Relaxed point defects in Zr2AlC (P63/mmc)

Each is one defect in a periodic cell, named by the atoms that it adds and removes. Nearby atoms may have rearranged, and its site needn't be the most stable one. Unless it was free, the lattice is the bulk crystal's, which may come from another functional.

As in place of one C atom (Al18AsC17Zr36), relaxed in r2SCAN:
72
Lattice="-9.9555 0 0 4.9778 -8.6218 0 0 0 14.5832" pbc="T T T"
As -4.974 -8.619 0.001
C -1.645 -8.619 0
C 1.654 -8.619 0.001
C -6.638 -5.737 0.002
C -3.309 -5.737 0
C -8.287 -2.88 0.002
C -4.973 -2.871 0.028
C -1.66 -2.88 0.001
Zr 0.004 -7.653 1.26
Zr -4.973 -4.776 1.273
Zr -1.648 -4.792 1.26
Zr 1.656 -4.792 1.26
Zr -6.623 -1.919 1.273
Zr -3.324 -1.919 1.273
Zr -3.159 -7.572 1.372
Zr 3.168 -7.572 1.374
Zr 0.004 -2.092 1.373
Al -6.655 -3.842 3.644
Al -3.292 -3.842 3.644
Al -4.974 -0.93 3.644
Al -4.97 -6.674 3.661
Al -1.565 -6.651 3.683
Al 1.568 -6.651 3.683
Al 0.002 -3.939 3.683
Al -8.265 -0.968 3.661
Al -1.685 -0.973 3.661
Zr -3.315 -7.662 6.019
Zr 0.002 -7.662 6.041
Zr 3.32 -7.662 6.018
Zr -4.975 -4.791 6.027
Zr -1.656 -4.789 6.041
Zr 1.661 -4.789 6.041
Zr -6.636 -1.913 6.028
Zr -3.314 -1.913 6.028
Zr 0.003 -1.915 6.018
C -4.975 -8.62 7.293
C -1.663 -8.62 7.294
C 1.668 -8.62 7.293
C -6.632 -5.752 7.292
C -3.319 -5.752 7.294
C 0.002 -5.746 7.309
C -8.297 -2.867 7.292
C -4.975 -2.873 7.277
C -1.654 -2.867 7.293
Zr -6.634 -3.83 8.544
Zr -3.316 -3.83 8.544
Zr -4.975 -0.957 8.544
Zr -4.975 -6.703 8.568
Zr -1.659 -6.705 8.559
Zr 1.664 -6.705 8.558
Zr 0.003 -3.828 8.558
Zr -8.293 -0.957 8.568
Zr -1.657 -0.957 8.568
Al 0.006 -7.689 10.942
Al -3.291 -7.647 10.925
Al 3.294 -7.644 10.925
Al -1.679 -4.772 10.942
Al 1.686 -4.775 10.941
Al -4.975 -4.68 10.903
Al -6.54 -1.969 10.903
Al -3.409 -1.968 10.902
Al 0.005 -1.946 10.925
Zr -4.974 -6.525 13.213
Zr -8.137 -1.045 13.213
Zr -1.81 -1.045 13.212
Zr -1.645 -6.697 13.312
Zr 1.654 -6.697 13.313
Zr -6.626 -3.826 13.326
Zr -3.321 -3.825 13.326
Zr 0.005 -3.841 13.313
Zr -4.973 -0.964 13.326
C 0.005 -5.745 14.558
